Relaxed crystal structures

In2SbAs (P-4m2), relaxed in r2SCAN:
{"group": "P-4m2", "cell": {"a": 4.481, "c": 12.656}, "sites": [["In", "1a", 0, 0, 0], ["In", "1d", 0, 0, 0.5], ["In", "2f", 0.5, 0.5, 0.2676], ["As", "2g", 0, 0.5, 0.3841], ["Sb", "2g", 0, 0.5, 0.8663]]}
